Relaxed crystal structures

MoP (I41md), relaxed in r2SCAN:
{"group": "I4_1md", "cell": {"a": 3.211, "c": 11.209}, "sites": [["Mo", "4a", 0, 0, 0], ["P", "4a", 0, 0, 0.4178]]}

MoP (P63/mmc), relaxed in r2SCAN:
{"group": "P6_3/mmc", "cell": {"a": 3.229, "c": 6.398}, "sites": [["Mo", "2a", 0, 0, 0], ["P", "2c", "1/3", "2/3", 0.25]]}

WP (P63/mmc), relaxed in r2SCAN:
{"group": "P6_3/mmc", "cell": {"a": 3.223, "c": 6.42}, "sites": [["W", "2a", 0, 0, 0], ["P", "2c", "1/3", "2/3", 0.25]]}

TcP (P63/mmc), relaxed in r2SCAN:
{"group": "P6_3/mmc", "cell": {"a": 3.283, "c": 6.017}, "sites": [["Tc", "2a", 0, 0, 0], ["P", "2c", "1/3", "2/3", 0.25]]}

ZrP (P63/mmc), relaxed in r2SCAN:
{"group": "P6_3/mmc", "cell": {"a": 3.703, "c": 6.465}, "sites": [["Zr", "2a", 0, 0, 0], ["P", "2c", "1/3", "2/3", 0.25]]}

MoP (P63/mmc), relaxed in PBEsol:
{"group": "P6_3/mmc", "cell": {"a": 3.194, "c": 6.4}, "sites": [["Mo", "2a", 0, 0, 0], ["P", "2c", "1/3", "2/3", 0.25]]}
